Relaxed structures: F-43m ZnS(110) on R-3m NaHoS2(10-14)

3 cells of ZnS(110) on 2 of NaHoS2(10-14), with [1-10] along [1-210]; the film is strained by +3.5% and −1.1% in the plane and −0.3% along its normal. The learned potential PET-MAD placed the film on the substrate, for up to three pairs of terminations. DFT then relaxed up to 6 Å on each side of the interface, with the rest of the substrate held and the rest of the film rigid, and the same atoms of each slab alone.

The interface (14 Ho, 14 Na, 58 S and 30 Zn atoms), relaxed in r2SCAN+rVV10:
116
Lattice="3.9324 0 0 0 15.9405 0 0 0 50.4" pbc="T T F"
S 1.969 6.377 6.884
S 1.969 14.347 6.884
Na 0.003 4.295 7.011
Na 0.003 12.265 7.011
S 1.967 2.114 7.091
S 1.967 10.084 7.091
Ho 0.002 0.184 7.175
Ho 0.002 8.154 7.175
S 0 0.345 9.82
Ho 1.966 2.267 9.822
Na 1.965 6.213 9.811
S 0 8.315 9.82
Ho 1.966 10.237 9.822
Na 1.965 14.183 9.811
S 3.931 4.143 9.912
S 3.931 12.114 9.912
S 1.966 2.31 12.586
S 1.966 10.281 12.586
Na 0 0.209 12.661
Ho 0 4.194 12.661
S 1.966 6.079 12.736
Na 0 8.18 12.661
Ho 0 12.165 12.661
S 1.966 14.049 12.736
S 0 4.251 15.385
S 0 12.221 15.385
S 0 0.049 15.535
Na 1.966 2.15 15.46
Ho 1.966 6.135 15.46
S 0 8.019 15.535
Na 1.966 10.12 15.46
Ho 1.966 14.105 15.46
S 1.966 6.191 18.183
S 1.966 14.161 18.183
Ho 0 0.105 18.259
S 1.966 1.989 18.334
Na 0 4.09 18.259
Ho 0 8.075 18.259
S 1.966 9.959 18.334
Na 0 12.06 18.259
S 0 0.161 20.921
Ho 1.966 2.042 21.017
Na 1.967 14.048 21.031
S 0 3.94 21.13
Na 1.966 5.977 21.103
S 0 8.147 21.054
Ho 1.967 10.045 21.152
S 0.001 11.91 21.214
S 1.967 1.955 23.648
Na 0.001 0.058 23.741
Ho 0 3.772 23.858
Na 3.929 7.684 23.874
S 1.967 14.069 23.853
S 1.968 10.269 23.994
Ho 0.001 12.19 23.951
S 1.966 5.591 24.285
Zn 1.968 14.355 26.339
Zn 1.967 4.463 26.444
S 0.002 8.239 26.442
Zn 1.968 9.404 26.447
S 0.001 3.151 26.462
S 0.002 13.159 26.521
S 1.969 0.15 28.001
Zn 0.003 1.501 28.129
Zn 0.002 6.925 28.313
S 1.969 10.787 28.338
S 1.968 5.668 28.378
Zn 0.003 12.002 28.499
S 0.003 2.81 30.101
Zn 1.97 4.141 30.149
Zn 1.97 14.862 30.074
S 0.003 8.212 30.235
Zn 1.969 9.437 30.211
S 0.003 13.56 30.194
S 1.969 0.21 32.051
Zn 0.004 1.506 32.051
S 1.969 5.524 32.051
Zn 0.004 6.819 32.051
S 1.969 10.837 32.051
Zn 0.004 12.133 32.051
S 0.003 2.867 33.944
Zn 1.97 4.162 33.944
S 0.003 8.181 33.944
Zn 1.97 9.476 33.944
S 0.003 13.494 33.944
Zn 1.97 14.789 33.944
S 1.969 0.21 35.836
Zn 0.004 1.506 35.837
S 1.969 5.524 35.836
Zn 0.004 6.819 35.837
S 1.969 10.837 35.836
Zn 0.004 12.133 35.837
S 0.003 2.867 37.729
Zn 1.97 4.162 37.73
S 0.003 8.181 37.729
Zn 1.97 9.476 37.73
S 0.003 13.494 37.729
Zn 1.97 14.789 37.73
S 1.97 0.195 39.639
Zn 0.004 1.499 39.598
S 1.97 5.509 39.639
Zn 0.004 6.812 39.598
S 1.97 10.822 39.639
Zn 0.004 12.126 39.598
S 0.002 2.867 41.503
S 0.002 8.18 41.503
S 0.002 13.494 41.503
Zn 1.97 4.161 41.582
Zn 1.97 9.475 41.582
Zn 1.97 14.788 41.582
Zn 3.932 1.125 42.977
Zn 3.932 6.439 42.977
Zn 3.932 11.752 42.977
S 1.967 0.124 43.507
S 1.967 5.437 43.507
S 1.967 10.751 43.507

The strained slab of F-43m ZnS(110) alone (30 S and 30 Zn atoms), relaxed in r2SCAN+rVV10:
60
Lattice="3.9324 0 0 0 15.9405 0 0 0 30.24" pbc="T T F"
S 0 2.788 6.505
S 0.001 8.103 6.502
S 0.002 13.415 6.502
Zn 1.966 3.787 7.034
Zn 1.967 9.103 7.032
Zn 1.967 14.414 7.032
Zn 0.005 1.511 8.429
Zn 0.004 6.826 8.428
Zn 0.005 12.138 8.428
S 1.969 0.215 8.512
S 1.969 5.529 8.512
S 1.97 10.842 8.512
S 0.004 2.856 10.376
Zn 1.971 4.157 10.413
S 0.004 8.169 10.376
Zn 1.971 9.471 10.412
S 0.004 13.483 10.376
Zn 1.972 14.784 10.413
S 1.971 0.217 12.282
Zn 0.005 1.512 12.283
S 1.971 5.53 12.282
Zn 0.005 6.825 12.283
S 1.971 10.844 12.282
Zn 0.005 12.139 12.283
S 0.005 2.873 14.175
Zn 1.972 4.169 14.176
S 0.005 8.187 14.175
Zn 1.972 9.482 14.176
S 0.005 13.5 14.175
Zn 1.972 14.796 14.176
S 1.971 0.217 16.068
Zn 0.005 1.512 16.068
S 1.971 5.53 16.068
Zn 0.005 6.825 16.068
S 1.971 10.844 16.068
Zn 0.005 12.139 16.068
S 0.005 2.873 17.96
Zn 1.972 4.169 17.961
S 0.005 8.187 17.96
Zn 1.972 9.482 17.961
S 0.005 13.5 17.96
Zn 1.972 14.796 17.961
Zn 0.006 1.505 19.83
Zn 0.006 6.819 19.83
Zn 0.006 12.132 19.83
S 1.971 0.202 19.87
S 1.971 5.515 19.87
S 1.971 10.829 19.87
S 0.004 2.873 21.735
S 0.004 8.187 21.735
S 0.004 13.5 21.735
Zn 1.971 4.168 21.813
Zn 1.971 9.481 21.813
Zn 1.971 14.795 21.813
Zn 0.001 1.131 23.209
Zn 0.001 6.445 23.209
Zn 0.001 11.758 23.209
S 1.968 0.13 23.738
S 1.968 5.444 23.738
S 1.968 10.757 23.738
